Relaxed crystal structures

Tl2ZrTeO6 (Fm-3m), relaxed in r2SCAN:
{"group": "Fm-3m", "cell": {"a": 8.162}, "sites": [["Tl", "8c", 0.25, 0.25, 0.25], ["Zr", "4a", 0, 0, 0], ["Te", "4b", 0.5, 0.5, 0.5], ["O", "24e", 0.2611, 0, 0]]}

Bi2MgO3(TeO3) (R3), relaxed in r2SCAN:
{"group": "R3", "cell": {"a": 5.552, "c": 18.507}, "sites": [["Bi", "3a", 0, 0, 0.287], ["Bi", "3a", 0, 0, 0.7358], ["Mg", "3a", 0, 0, -0.0406], ["Te", "3a", 0, 0, 0.5089], ["O", "9b", 0.3185, 0.3264, 0.0183], ["O", "9b", 0.7375, 0.6653, 0.887]]}

LaBiMgO3(TeO3) (R3), relaxed in r2SCAN:
{"group": "R3", "cell": {"a": 5.706, "c": 16.547}, "sites": [["Bi", "3a", 0, 0, 0.287], ["La", "3a", 0, 0, 0.7517], ["Mg", "3a", 0, 0, -0.0306], ["Te", "3a", 0, 0, 0.4971], ["O", "9b", 0.2924, 0.3376, 0.028], ["O", "9b", 0.7769, 0.674, 0.8799]]}

Pb2BeTeO6 (Fm-3m), relaxed in r2SCAN:
{"group": "Fm-3m", "cell": {"a": 7.756}, "sites": [["Pb", "8c", 0.25, 0.25, 0.25], ["Be", "4a", 0, 0, 0], ["Te", "4b", 0.5, 0.5, 0.5], ["O", "24e", 0.2503, 0, 0]]}

Bi2MgO3(TeO3) (R-3), relaxed in r2SCAN:
{"group": "R-3", "cell": {"a": 5.799, "c": 15.004}, "sites": [["Bi", "6c", 0, 0, 0.2878], ["Mg", "3a", 0, 0, 0], ["Te", "3b", 0, 0, 0.5], ["O", "18f", 0.265, 0.3613, 0.0668]]}
